Relaxed surfaces of VNiB (Cmcm)

Miller indices refer to the conventional cell with roughly a = 3.1 Å, b = 12.8 Å, c = 3.0 Å. A slab's termination, or an adsorbate's site, needn't be the most stable one. Unless it was free, the lattice is the bulk crystal's, which may come from another functional.

A (111) slab (8 B, 8 Ni and 8 V atoms), relaxed in RPBE:
24
Lattice="4.2837 0 0 -1.1139 6.5632 0 0 0 21.7978" pbc="T T F"
B 3.919 0.061 7.325
V 1.699 0.776 7.519
Ni 3.855 2.091 7.689
Ni 1.706 3.383 7.939
B 1.697 5.508 8.029
V -0.447 4.8 8.081
B 0.703 6.225 9.386
V 3.94 0.406 9.533
Ni 1.801 1.766 9.751
Ni -0.347 3.037 9.935
V 1.808 4.434 10.144
B -0.343 5.148 10.281
B 2.915 5.885 11.516
V 1.878 0.036 11.654
Ni 4.032 1.433 11.863
Ni 1.884 2.703 12.047
V -0.254 4.063 12.265
B 1.869 4.807 12.412
V 3.018 6.233 13.717
B 0.875 5.525 13.768
Ni 1.979 1.087 13.859
Ni -0.17 2.378 14.109
V 1.986 3.694 14.278
B -0.233 4.409 14.472

A (111) slab with CO added as an adsorbate (16 B, 1 C, 16 Ni, 1 O and 16 V atoms), relaxed in RPBE with the first 24 atoms held:
50
Lattice="3.1698 6.5632 0 -5.3976 6.5632 0 0 0 21.7978" pbc="T T F"
B -1.479 6.624 6.075
B 2.805 6.624 6.075
V -3.698 7.339 6.269
V 0.585 7.339 6.269
Ni -0.428 2.091 6.439
Ni -1.542 8.654 6.439
Ni -2.577 3.383 6.689
Ni -3.691 9.946 6.689
V -0.447 4.8 6.831
B -2.587 5.508 6.779
B 1.697 5.508 6.779
V -1.56 11.363 6.831
B -3.581 6.225 8.136
B 0.703 6.225 8.136
V -1.458 6.969 8.283
V 2.826 6.969 8.283
Ni -3.596 8.329 8.501
Ni 0.687 8.329 8.501
Ni -0.347 3.037 8.685
Ni -1.461 9.6 8.685
V -2.476 4.434 8.894
V 1.808 4.434 8.894
B -0.343 5.148 9.031
B -1.457 11.711 9.031
B -1.37 5.885 10.261
B -2.485 12.449 10.271
V -3.526 6.595 10.4
V 0.763 6.598 10.402
Ni -0.248 1.44 10.637
Ni -1.38 7.993 10.601
Ni -3.513 9.256 10.807
Ni 0.767 9.266 10.793
V -0.254 4.067 11.006
V -1.371 10.633 11.009
B -2.418 4.807 11.152
B 1.867 4.801 11.16
V -1.27 6.231 12.449
B -3.407 5.526 12.509
B 0.87 5.519 12.511
V -2.392 12.78 12.469
Ni 0.871 7.648 12.597
Ni -3.398 7.652 12.729
Ni -1.273 8.941 12.826
Ni -0.184 2.347 13.001
V -2.297 3.702 13.019
V -3.395 10.269 13.041
B -0.242 4.414 13.207
B -1.335 10.966 13.218
C -4.425 8.111 14.269
O -4.386 7.916 15.439

A (111) slab with CO added as an adsorbate (16 B, 1 C, 16 Ni, 1 O and 16 V atoms), relaxed in RPBE with the first 24 atoms held:
50
Lattice="3.1698 6.5632 0 -5.3976 6.5632 0 0 0 21.7978" pbc="T T F"
B -1.479 6.624 6.075
B 2.805 6.624 6.075
V -3.698 7.339 6.269
V 0.585 7.339 6.269
Ni -0.428 2.091 6.439
Ni -1.542 8.654 6.439
Ni -2.577 3.383 6.689
Ni -3.691 9.946 6.689
V -0.447 4.8 6.831
B -2.587 5.508 6.779
B 1.697 5.508 6.779
V -1.56 11.363 6.831
B -3.581 6.225 8.136
B 0.703 6.225 8.136
V -1.458 6.969 8.283
V 2.826 6.969 8.283
Ni -3.596 8.329 8.501
Ni 0.687 8.329 8.501
Ni -0.347 3.037 8.685
Ni -1.461 9.6 8.685
V -2.476 4.434 8.894
V 1.808 4.434 8.894
B -0.343 5.148 9.031
B -1.457 11.711 9.031
B -1.371 5.882 10.262
B -2.483 12.45 10.267
V -3.52 6.599 10.4
V 0.767 6.593 10.404
Ni -0.257 1.439 10.617
Ni -1.368 7.993 10.595
Ni -3.526 9.268 10.805
Ni 0.766 9.25 10.82
V -0.268 4.066 11
V -1.368 10.629 11.009
B -2.417 4.801 11.163
B 1.867 4.808 11.156
B -3.407 5.528 12.516
B 0.871 5.524 12.494
V -1.264 6.228 12.45
V -2.371 12.78 12.464
Ni -3.418 7.65 12.599
Ni 0.852 7.649 12.738
Ni -1.284 8.944 12.826
Ni -0.145 2.349 12.974
V -3.409 10.267 13.032
V -2.302 3.713 13.051
B -0.225 4.414 13.203
B -1.339 10.975 13.218
C 1.853 8.124 14.269
O 1.858 7.965 15.444
